Relaxed crystal structures

Ti8In4BN3 (P-3m1), relaxed in r2SCAN+rVV10:
{"group": "P-3m1", "cell": {"a": 3.115, "c": 27.924}, "sites": [["Ti", "2d", "1/3", "2/3", 0.0428], ["Ti", "2d", "1/3", "2/3", 0.215], ["Ti", "2d", "1/3", "2/3", 0.5386], ["Ti", "2d", "1/3", "2/3", 0.7079], ["In", "2d", "1/3", "2/3", 0.3767], ["In", "2d", "1/3", "2/3", 0.8704], ["B", "1a", 0, 0, 0], ["N", "1b", 0, 0, 0.5], ["N", "2c", 0, 0, 0.2534]]}

In2BN (Pma2), relaxed in r2SCAN+rVV10:
{"group": "Pma2", "cell": {"a": 4.94, "b": 14.524, "c": 4.31}, "sites": [["B", "2a", 0, 0, 0], ["N", "2a", 0, 0, 0.3328], ["B", "2c", 0.25, -0.0002, 0.4999], ["N", "2c", 0.25, -0.0004, 0.8328], ["In", "2c", 0.25, 0.2483, 0.8005], ["In", "2c", 0.25, 0.7526, 0.3001], ["In", "2c", 0.25, 0.4172, 0.3], ["In", "2c", 0.25, 0.5831, 0.8]]}

In7N (P-4m2), relaxed in r2SCAN+rVV10:
{"group": "P-4m2", "cell": {"a": 3.403, "c": 32.078}, "sites": [["In", "1a", 0, 0, 0], ["N", "2g", 0, 0.5, 0.0407], ["In", "2f", 0.5, 0.5, 0.0828], ["In", "2e", 0, 0, 0.1505], ["In", "2f", 0.5, 0.5, 0.2209], ["In", "2e", 0, 0, 0.2907], ["In", "2f", 0.5, 0.5, 0.3605], ["In", "2e", 0, 0, 0.4303], ["In", "1c", 0.5, 0.5, 0.5]]}

In5N3 (P3m1), relaxed in r2SCAN+rVV10:
{"group": "P3m1", "cell": {"a": 3.538, "c": 27.032}, "sites": [["In", "1a", 0, 0, 0], ["N", "1a", 0, 0, 0.0802], ["In", "1b", "1/3", "2/3", 0.1066], ["N", "1b", "1/3", "2/3", 0.1863], ["In", "1a", 0, 0, 0.2123], ["N", "1a", 0, 0, 0.2921], ["In", "1b", "1/3", "2/3", 0.3179], ["N", "1b", "1/3", "2/3", 0.3978], ["In", "1a", 0, 0, 0.4234], ["N", "1a", 0, 0, 0.5035], ["In", "1b", "1/3", "2/3", 0.529], ["N", "1b", "1/3", "2/3", 0.6093], ["In", "1a", 0, 0, 0.6359], ["In", "1a", 0, 0, 0.7425], ["In", "1b", "1/3", "2/3", 0.8271], ["In", "1c", "2/3", "1/3", 0.9142]]}

TiIn12N2 (P-3m1), relaxed in r2SCAN+rVV10:
{"group": "P-3m1", "cell": {"a": 3.196, "c": 37.501}, "sites": [["Ti", "1a", 0, 0, 0], ["N", "2d", "1/3", "2/3", 0.0269], ["In", "2d", "1/3", "2/3", 0.0828], ["In", "2c", 0, 0, 0.1578], ["In", "2d", "2/3", "1/3", 0.2356], ["In", "2d", "1/3", "2/3", 0.3106], ["In", "2c", 0, 0, 0.3862], ["In", "2d", "2/3", "1/3", 0.4622]]}

In13N3 (P3m1), relaxed in r2SCAN+rVV10:
{"group": "P3m1", "cell": {"a": 3.54, "c": 32.844}, "sites": [["In", "1a", 0, 0, 0], ["N", "1a", 0, 0, 0.0658], ["In", "1b", "1/3", "2/3", 0.0878], ["N", "1b", "1/3", "2/3", 0.1534], ["In", "1c", "2/3", "1/3", 0.1752], ["N", "1c", "2/3", "1/3", 0.2409], ["In", "1a", 0, 0, 0.2637], ["In", "1a", 0, 0, 0.3507], ["In", "1b", "1/3", "2/3", 0.42], ["In", "1c", "2/3", "1/3", 0.4914], ["In", "1a", 0, 0, 0.5626], ["In", "1b", "1/3", "2/3", 0.635], ["In", "1c", "2/3", "1/3", 0.7081], ["In", "1a", 0, 0, 0.7817], ["In", "1b", "1/3", "2/3", 0.855], ["In", "1c", "2/3", "1/3", 0.9288]]}

In13N3 (R3m), relaxed in r2SCAN+rVV10:
{"group": "R3m", "cell": {"a": 3.526, "c": 99.478}, "sites": [["In", "3a", 0, 0, 0], ["N", "3a", 0, 0, 0.0218], ["In", "3a", 0, 0, 0.6957], ["N", "3a", 0, 0, 0.7174], ["In", "3a", 0, 0, 0.0578], ["N", "3a", 0, 0, 0.0795], ["In", "3a", 0, 0, 0.7537], ["In", "3a", 0, 0, 0.7825], ["In", "3a", 0, 0, 0.4722], ["In", "3a", 0, 0, 0.1627], ["In", "3a", 0, 0, 0.8533], ["In", "3a", 0, 0, 0.5444], ["In", "3a", 0, 0, 0.2353], ["In", "3a", 0, 0, 0.9267], ["In", "3a", 0, 0, 0.6179], ["In", "3a", 0, 0, 0.3095]]}

Ti2In12N (P-3m1), relaxed in r2SCAN+rVV10:
{"group": "P-3m1", "cell": {"a": 3.222, "c": 37.21}, "sites": [["N", "1a", 0, 0, 0], ["Ti", "2d", "1/3", "2/3", 0.0274], ["In", "2d", "2/3", "1/3", 0.0902], ["In", "2c", 0, 0, 0.1607], ["In", "2d", "1/3", "2/3", 0.2363], ["In", "2d", "2/3", "1/3", 0.3131], ["In", "2c", 0, 0, 0.3879], ["In", "2d", "1/3", "2/3", 0.4625]]}

In13N3 (P3m1), relaxed in r2SCAN+rVV10:
{"group": "P3m1", "cell": {"a": 3.514, "c": 33.211}, "sites": [["In", "1a", 0, 0, 0], ["N", "1a", 0, 0, 0.0654], ["In", "1b", "1/3", "2/3", 0.0872], ["N", "1b", "1/3", "2/3", 0.1521], ["In", "1a", 0, 0, 0.1737], ["N", "1a", 0, 0, 0.2388], ["In", "1b", "1/3", "2/3", 0.2624], ["In", "1a", 0, 0, 0.3392], ["In", "1c", "2/3", "1/3", 0.4125], ["In", "1b", "1/3", "2/3", 0.4854], ["In", "1a", 0, 0, 0.5582], ["In", "1c", "2/3", "1/3", 0.6316], ["In", "1b", "1/3", "2/3", 0.7045], ["In", "1a", 0, 0, 0.7786], ["In", "1c", "2/3", "1/3", 0.8524], ["In", "1b", "1/3", "2/3", 0.9278]]}
